Relaxed surfaces of MgZnO2 (Cmmm)

Miller indices refer to the conventional cell with roughly a = 7.9 Å, b = 7.9 Å, c = 3.3 Å. A slab's termination, or an adsorbate's site, needn't be the most stable one. Unless it was free, the lattice is the bulk crystal's, which may come from another functional.

A (110) slab (6 Mg, 12 O and 6 Zn atoms), relaxed in r2SCAN:
24
Lattice="3.2706 0 0 0 5.4919 0 0 0 28.8158" pbc="T T F"
O 1.635 1.739 7.309
Zn 1.635 3.554 7.545
Mg 0 0.97 7.886
O 0 4.474 7.963
O 0 1.003 9.937
Mg 0 4.536 9.987
Zn 1.635 1.758 10.656
O 1.635 3.764 10.659
O 1.635 1.714 12.679
Zn 1.635 3.706 12.673
Mg 0 0.976 13.405
O 0 4.473 13.411
O 0 0.976 15.405
Mg 0 4.473 15.411
Zn 1.635 1.744 16.143
O 1.635 3.736 16.137
O 1.635 1.686 18.157
Zn 1.635 3.691 18.16
Mg 0 0.913 18.829
O 0 4.447 18.879
O 0 0.976 20.853
Mg 0 4.48 20.929
Zn 1.635 1.896 21.271
O 1.635 3.711 21.507
